Relaxed crystal structures

Y2TcS4 (Cmc21), relaxed in r2SCAN+rVV10:
{"group": "Cmc2_1", "cell": {"a": 3.824, "b": 11.395, "c": 12.734}, "sites": [["Y", "4a", 0, 0.3759, 0.24], ["Y", "4a", 0, 0.1331, 0.4558], ["Tc", "4a", 0, 0.1433, 0.0856], ["S", "4a", 0, 0.0461, 0.2594], ["S", "4a", 0, 0.503, 0.0426], ["S", "4a", 0, 0.2518, 0.6362], ["S", "4a", 0, 0.2083, 0.8978]]}

La2MnO4 (I4/mmm), relaxed in r2SCAN+rVV10:
{"group": "I4/mmm", "cell": {"a": 3.883, "c": 12.851}, "sites": [["La", "4e", 0, 0, 0.3577], ["Mn", "2a", 0, 0, 0], ["O", "4c", 0, 0.5, 0], ["O", "4e", 0, 0, 0.1791]]}

Ac2MnO4 (I4/mmm), relaxed in r2SCAN+rVV10:
{"group": "I4/mmm", "cell": {"a": 4.189, "c": 12.867}, "sites": [["Ac", "4e", 0, 0, 0.3526], ["Mn", "2a", 0, 0, 0], ["O", "4c", 0, 0.5, 0], ["O", "4d", 0, 0.5, 0.25]]}

Ac2TcO4 (I4/mmm), relaxed in r2SCAN+rVV10:
{"group": "I4/mmm", "cell": {"a": 4.078, "c": 13.694}, "sites": [["Ac", "4e", 0, 0, 0.3478], ["Tc", "2a", 0, 0, 0], ["O", "4c", 0, 0.5, 0], ["O", "4d", 0, 0.5, 0.25]]}

La2TcO4 (I4/mmm), relaxed in r2SCAN+rVV10:
{"group": "I4/mmm", "cell": {"a": 4.014, "c": 13.03}, "sites": [["La", "4e", 0, 0, 0.3459], ["Tc", "2a", 0, 0, 0], ["O", "4c", 0, 0.5, 0], ["O", "4d", 0, 0.5, 0.25]]}

Y2TcO4 (Cmce), relaxed in r2SCAN+rVV10:
{"group": "Cmce", "cell": {"a": 12.217, "b": 5.523, "c": 5.522}, "sites": [["Y", "8d", 0.3387, 0, 0], ["Tc", "4a", 0, 0, 0], ["O", "8f", 0, 0.3099, 0.1902], ["O", "8e", 0.25, 0.2445, 0.25]]}

MnSc2Se4 (Fd-3m), relaxed in r2SCAN+rVV10:
{"group": "Fd-3m", "origin": 2, "cell": {"a": 11.072}, "sites": [["Sc", "16c", 0, 0, 0], ["Mn", "8b", 0.375, 0.375, 0.375], ["Se", "32e", 0.2437, 0.2437, 0.2437]]}
